Relaxed crystal structures

MgSO4 (I-4), relaxed in r2SCAN:
{"group": "I-4", "cell": {"a": 5.192, "c": 7.597}, "sites": [["S", "2a", 0, 0, 0], ["Mg", "2c", 0, 0.5, 0.25], ["O", "8g", 0.1065, 0.207, 0.1107]]}

MgSO4 (I-4), relaxed in HSEsol:
{"group": "I-4", "cell": {"a": 5.244, "c": 7.62}, "sites": [["S", "2a", 0, 0, 0], ["Mg", "2c", 0, 0.5, 0.25], ["O", "8g", 0.0916, 0.2093, 0.1098]]}

MgSO4 (I41/amd), relaxed in r2SCAN:
{"group": "I4_1/amd", "origin": 2, "cell": {"a": 6.55, "c": 5.695}, "sites": [["Mg", "4a", 0, 0.75, 0.125], ["S", "4b", 0, 0.25, 0.375], ["O", "16h", 0, 0.0722, 0.2151]]}

Mg3Hg(SO4)4 (P-4m2), relaxed in r2SCAN:
{"group": "P-4m2", "cell": {"a": 6.753, "c": 5.794}, "sites": [["Hg", "1a", 0, 0, 0], ["Mg", "1c", 0.5, 0.5, 0.5], ["Mg", "2g", 0, 0.5, 0.2397], ["S", "1d", 0, 0, 0.5], ["S", "1b", 0.5, 0.5, 0], ["S", "2g", 0, 0.5, 0.7378], ["O", "4j", 0.1787, 0, 0.6486], ["O", "4k", 0.673, 0.5, 0.1584], ["O", "4j", 0.3315, 0, 0.0995], ["O", "4k", 0.1735, 0.5, 0.5811]]}

Mg4(SO4)3(SeO4) (P-4m2), relaxed in r2SCAN:
{"group": "P-4m2", "cell": {"a": 6.601, "c": 5.78}, "sites": [["Mg", "1a", 0, 0, 0], ["Mg", "1c", 0.5, 0.5, 0.5], ["Mg", "2g", 0, 0.5, 0.2384], ["Se", "1d", 0, 0, 0.5], ["S", "1b", 0.5, 0.5, 0], ["S", "2g", 0, 0.5, 0.7424], ["O", "4j", 0.1893, 0, 0.6833], ["O", "4k", 0.6766, 0.5, 0.1579], ["O", "4j", 0.3236, 0, 0.1003], ["O", "4k", 0.1771, 0.5, 0.5853]]}

Mg3(SO4)2(SeO4) (I41/amd), relaxed in r2SCAN:
{"group": "I4_1/amd", "origin": 1, "cell": {"a": 6.615, "c": 17.47}, "sites": [["Mg", "4a", 0, 0, 0], ["Mg", "8e", 0, 0, 0.3316], ["Se", "4b", 0, 0, 0.5], ["S", "8e", 0, 0, 0.1656], ["O", "16h", 0, 0.1762, 0.8866], ["O", "16h", 0, 0.1763, 0.2182], ["O", "16h", 0, 0.1899, 0.5597]]}

Mg3MoO4(SO4)2 (I41/amd), relaxed in r2SCAN:
{"group": "I4_1/amd", "origin": 1, "cell": {"a": 6.578, "c": 18.277}, "sites": [["Mg", "4a", 0, 0, 0], ["Mg", "8e", 0, 0, 0.3373], ["Mo", "4b", 0, 0, 0.5], ["S", "8e", 0, 0, 0.1675], ["O", "16h", 0, 0.1785, 0.882], ["O", "16h", 0, 0.1792, 0.217], ["O", "16h", 0, 0.2091, 0.559]]}

Mg3CrO4(SO4)2 (I41/amd), relaxed in r2SCAN:
{"group": "I4_1/amd", "origin": 1, "cell": {"a": 6.578, "c": 17.518}, "sites": [["Mg", "4a", 0, 0, 0], ["Mg", "8e", 0, 0, 0.3348], ["Cr", "4b", 0, 0, 0.5], ["S", "8e", 0, 0, 0.167], ["O", "16h", 0, 0.1776, 0.885], ["O", "16h", 0, 0.1779, 0.2189], ["O", "16h", 0, 0.1967, 0.5566]]}

MgSO4 (I41/a), relaxed in r2SCAN:
{"group": "I4_1/a", "origin": 2, "cell": {"a": 4.304, "c": 14.851}, "sites": [["S", "4a", 0, 0.25, 0.125], ["Mg", "4b", 0, 0.25, 0.625], ["O", "16f", 0.1834, 0.0323, 0.1809]]}

Mg3Sc(AsO4)(SO4)3 (P-4m2), relaxed in r2SCAN:
{"group": "P-4m2", "cell": {"a": 6.593, "c": 5.824}, "sites": [["Sc", "1a", 0, 0, 0], ["Mg", "1c", 0.5, 0.5, 0.5], ["Mg", "2g", 0, 0.5, 0.2414], ["As", "1d", 0, 0, 0.5], ["S", "1b", 0.5, 0.5, 0], ["S", "2g", 0, 0.5, 0.7394], ["O", "4j", 0.1916, 0, 0.6922], ["O", "4k", 0.6768, 0.5, 0.1568], ["O", "4j", 0.3247, 0, 0.1022], ["O", "4k", 0.1778, 0.5, 0.5859]]}

YMg3(AsO4)(SO4)3 (P-4m2), relaxed in r2SCAN:
{"group": "P-4m2", "cell": {"a": 6.665, "c": 5.943}, "sites": [["Y", "1a", 0, 0, 0], ["Mg", "1c", 0.5, 0.5, 0.5], ["Mg", "2g", 0, 0.5, 0.248], ["As", "1d", 0, 0, 0.5], ["S", "1b", 0.5, 0.5, 0], ["S", "2g", 0, 0.5, 0.7351], ["O", "4j", 0.1957, 0, 0.6802], ["O", "4k", 0.6754, 0.5, 0.1542], ["O", "4j", 0.3278, 0, 0.1091], ["O", "4k", 0.1767, 0.5, 0.5854]]}

Mg3(SO4)2(SeO4) (I41/amd), relaxed in HSEsol:
{"group": "I4_1/amd", "origin": 1, "cell": {"a": 6.574, "c": 17.338}, "sites": [["Mg", "4a", 0, 0, 0], ["Mg", "8e", 0, 0, 0.3316], ["Se", "4b", 0, 0, 0.5], ["S", "8e", 0, 0, 0.1657], ["O", "16h", 0, 0.176, 0.8865], ["O", "16h", 0, 0.1761, 0.2182], ["O", "16h", 0, 0.1895, 0.5595]]}

Mg3(SO4)2(SeO4) (Cmcm), relaxed in r2SCAN:
{"group": "Cmcm", "cell": {"a": 15.823, "b": 7.993, "c": 6.484}, "sites": [["Mg", "4a", 0, 0, 0], ["Mg", "8e", 0.3276, 0, 0], ["Se", "4c", 0, 0.3541, 0.25], ["S", "8g", 0.334, 0.3505, 0.25], ["O", "8f", 0, 0.2451, 0.0399], ["O", "16h", 0.3325, 0.2499, 0.0626], ["O", "8g", 0.0857, 0.4736, 0.25], ["O", "8g", 0.2576, 0.4629, 0.25], ["O", "8g", 0.4112, 0.4601, 0.25]]}

Mg3(SO4)2(SeO4) (Pnma), relaxed in r2SCAN:
{"group": "Pnma", "cell": {"a": 8.759, "b": 20.056, "c": 4.8}, "sites": [["Mg", "4a", 0, 0, 0], ["Mg", "8d", -0.0017, 0.3352, -0.0048], ["S", "8d", 0.1793, 0.0828, 0.4689], ["Se", "4c", 0.1803, 0.75, 0.4876], ["O", "8d", 0.1228, 0.0832, 0.7612], ["O", "8d", 0.3509, 0.0821, 0.4592], ["O", "8d", 0.1256, 0.0223, 0.3303], ["O", "8d", 0.1291, 0.1433, 0.3242], ["O", "4c", 0.128, 0.75, 0.818], ["O", "4c", 0.3681, 0.75, 0.4449], ["O", "8d", 0.12, 0.6812, 0.3485]]}
